Relaxed structures: P42/mnm MgF2(100) on I4/mmm Ba2ZnN2(001)

4 cells of MgF2(100) on 3 of Ba2ZnN2(001), with [001] along [1-10]; the film is strained by −3.1% and −4.1% in the plane and +4.1% along its normal. The learned potential PET-MAD placed the film on the substrate, for up to three pairs of terminations. DFT then relaxed up to 6 Å on each side of the interface, with the rest of the substrate held and the rest of the film rigid, and the same atoms of each slab alone.

The interface (24 Ba, 64 F, 32 Mg, 24 N and 12 Zn atoms), relaxed in r2SCAN+rVV10:
156
Lattice="4.1458 4.1458 0 -8.2916 4.1458 0 0 0 60.48" pbc="T T F"
Ba -8.281 4.144 7.703
Ba -4.135 4.144 7.703
Ba 0.011 4.144 7.703
N -2.063 2.071 8.091
N -6.208 6.216 8.091
N -2.063 6.216 8.091
Zn -2.07 2.073 9.896
Zn -6.216 6.219 9.896
Zn -2.07 6.219 9.896
N -2.077 2.079 11.713
N 2.069 2.079 11.713
N -2.077 6.224 11.713
Ba -4.149 4.145 11.854
Ba -0.003 4.145 11.854
Ba 4.143 4.145 11.854
Ba -2.073 2.073 14.288
Ba 2.073 2.073 14.288
Ba -2.073 6.219 14.288
N 0 0 14.47
N -4.146 4.146 14.47
N 0 4.146 14.47
Zn 0 0 16.294
Zn -4.146 4.146 16.294
Zn 0 4.146 16.294
N 0 0 18.118
N -4.146 4.146 18.118
N 0 4.146 18.118
Ba -2.073 2.073 18.3
Ba 2.073 2.073 18.3
Ba -2.073 6.219 18.3
Ba 0 0 20.745
Ba -4.146 4.146 20.745
Ba 0 4.146 20.745
N -2.073 2.073 20.927
N 2.073 2.073 20.927
N -2.073 6.219 20.927
Zn -2.073 2.073 22.751
Zn 2.073 2.073 22.751
Zn -2.073 6.219 22.751
N -2.073 2.073 24.575
N 2.073 2.073 24.575
N -2.073 6.219 24.575
Ba 0 0 24.757
Ba -4.146 4.146 24.757
Ba 0 4.146 24.757
Ba -2.08 2.096 27.222
Ba 2.073 2.095 27.22
Ba -2.082 6.247 27.238
N -4.143 8.202 27.328
N -4.151 4.07 27.362
N 0.001 4.071 27.357
Zn -0.011 0.149 29.138
Zn -4.168 4.294 29.176
Zn -0.011 4.269 29.167
N -0.083 0.602 30.876
N -0.034 4.643 30.938
N -4.14 4.681 30.939
Ba -2.126 2.256 31.314
Ba 2.024 2.275 31.324
Ba -2.037 6.285 31.429
F -3.953 2.399 33.906
F 1.159 1.477 33.993
F 3.139 3.458 33.994
F -1.985 4.55 33.976
Mg -7.764 4.087 34.916
Mg -0.412 5.055 34.923
Mg -2.549 3.05 35.006
Mg -5.622 6.098 35.039
F -0.741 3.296 35.79
F -5.95 4.31 35.789
F 1.335 5.388 35.816
F -3.836 6.428 35.795
F -0.257 0.74 36.522
F -3.38 3.86 36.535
F -1.273 5.907 36.501
F 1.823 2.804 36.56
Mg 0.081 2.472 37.386
Mg -5.107 3.5 37.379
Mg 2.157 4.547 37.39
Mg -3.015 5.589 37.377
F -4.748 5.231 38.245
F -1.637 2.122 38.256
F 0.434 4.192 38.258
F -2.67 7.298 38.259
F 0.951 1.6 38.923
F -4.228 2.637 38.917
F 3.027 3.678 38.925
F -2.155 4.711 38.916
Mg -2.511 2.994 39.794
Mg -7.693 4.03 39.794
Mg -0.438 5.066 39.794
Mg -5.62 6.103 39.794
F -0.812 3.364 40.682
F -5.994 4.401 40.682
F 1.261 5.437 40.682
F -3.921 6.474 40.682
F -0.292 0.772 41.294
F 1.781 2.845 41.294
F -3.401 3.881 41.294
F -1.329 5.954 41.294
Mg 0.08 2.475 42.18
Mg -5.103 3.511 42.18
Mg 2.152 4.548 42.18
Mg -3.03 5.584 42.18
F -1.621 2.105 43.067
F 0.451 4.178 43.067
F -4.731 5.215 43.067
F -2.658 7.287 43.067
F 0.97 1.588 43.684
F -4.213 2.625 43.684
F 3.042 3.661 43.684
F -2.14 4.697 43.684
Mg -2.511 2.994 44.57
Mg -7.693 4.03 44.57
Mg -0.438 5.066 44.57
Mg -5.62 6.103 44.57
F -0.812 3.364 45.458
F -5.994 4.401 45.458
F 1.261 5.437 45.458
F -3.921 6.474 45.458
F -0.292 0.772 46.07
F 1.781 2.845 46.07
F -3.401 3.881 46.07
F -1.329 5.954 46.07
Mg 0.08 2.475 46.957
Mg -5.103 3.511 46.957
Mg 2.152 4.548 46.957
Mg -3.03 5.584 46.957
F -1.641 2.122 47.825
F 0.432 4.195 47.825
F -4.75 5.232 47.825
F -2.677 7.304 47.825
F 0.949 1.608 48.5
F -4.234 2.645 48.5
F 3.022 3.681 48.5
F -2.161 4.717 48.5
Mg -2.507 2.99 49.357
Mg -7.689 4.027 49.357
Mg -0.434 5.063 49.357
Mg -5.616 6.1 49.357
F -0.763 3.318 50.195
F -5.945 4.355 50.195
F 1.31 5.391 50.195
F -3.872 6.428 50.195
F -0.211 0.695 50.958
F 1.862 2.768 50.958
F -3.32 3.804 50.958
F -1.247 5.877 50.958
Mg 0.051 2.506 51.767
Mg -5.131 3.543 51.767
Mg 2.124 4.579 51.767
Mg -3.058 5.616 51.767
F -1.463 1.948 52.74
F 0.61 4.021 52.74
F -4.573 5.058 52.74
F -2.5 7.13 52.74

The strained slab of P42/mnm MgF2(100) alone (64 F and 32 Mg atoms), relaxed in r2SCAN+rVV10:
96
Lattice="4.1458 4.1458 0 -8.2916 4.1458 0 0 0 32" pbc="T T F"
F 1.104 1.444 6.652
F -4.077 2.479 6.651
F 3.177 3.516 6.652
F -2.004 4.552 6.652
Mg -2.554 3.029 7.606
Mg -7.737 4.066 7.606
Mg -0.481 5.102 7.606
Mg -5.664 6.139 7.606
F -0.742 3.289 8.414
F -5.924 4.326 8.414
F 1.331 5.362 8.414
F -3.851 6.399 8.414
F -0.256 0.73 9.18
F 1.817 2.803 9.18
F -3.365 3.839 9.18
F -1.292 5.912 9.179
Mg 0.072 2.474 10.01
Mg -5.11 3.511 10.01
Mg 2.145 4.547 10.01
Mg -3.037 5.584 10.01
F -1.653 2.127 10.875
F 0.42 4.199 10.875
F -4.762 5.236 10.875
F -2.689 7.309 10.874
F 0.938 1.608 11.552
F -4.244 2.644 11.551
F 3.011 3.681 11.552
F -2.171 4.717 11.551
Mg -2.524 2.997 12.419
Mg -7.706 4.033 12.419
Mg -0.451 5.07 12.419
Mg -5.633 6.106 12.419
F -0.825 3.368 13.307
F -6.007 4.404 13.307
F 1.248 5.441 13.307
F -3.934 6.477 13.307
F -0.305 0.775 13.919
F 1.767 2.848 13.919
F -3.415 3.885 13.919
F -1.342 5.957 13.919
Mg 0.066 2.478 14.805
Mg -5.116 3.514 14.805
Mg 2.139 4.551 14.805
Mg -3.043 5.587 14.805
F -1.635 2.109 15.692
F 0.438 4.181 15.692
F -4.744 5.218 15.692
F -2.671 7.291 15.692
F 0.956 1.591 16.309
F -4.226 2.628 16.309
F 3.029 3.664 16.309
F -2.153 4.701 16.309
Mg -2.524 2.997 17.195
Mg -7.706 4.033 17.195
Mg -0.451 5.07 17.195
Mg -5.633 6.106 17.195
F -0.825 3.368 18.083
F -6.007 4.404 18.083
F 1.248 5.441 18.083
F -3.934 6.477 18.083
F -0.305 0.775 18.695
F 1.767 2.848 18.695
F -3.415 3.885 18.695
F -1.342 5.957 18.695
Mg 0.066 2.478 19.581
Mg -5.116 3.514 19.581
Mg 2.139 4.551 19.581
Mg -3.043 5.587 19.581
F -1.654 2.126 20.449
F 0.419 4.199 20.449
F -4.763 5.235 20.449
F -2.691 7.308 20.449
F 0.935 1.611 21.125
F -4.247 2.648 21.125
F 3.008 3.684 21.125
F -2.174 4.721 21.125
Mg -2.52 2.994 21.982
Mg -7.702 4.03 21.982
Mg -0.447 5.067 21.982
Mg -5.629 6.103 21.982
F -0.776 3.322 22.819
F -5.958 4.358 22.819
F 1.297 5.395 22.819
F -3.885 6.431 22.819
F -0.224 0.698 23.583
F 1.849 2.771 23.583
F -3.333 3.808 23.583
F -1.26 5.881 23.583
Mg 0.038 2.51 24.392
Mg -5.144 3.546 24.392
Mg 2.111 4.583 24.392
Mg -3.071 5.619 24.392
F -1.477 1.952 25.365
F 0.596 4.024 25.365
F -4.586 5.061 25.365
F -2.513 7.134 25.365
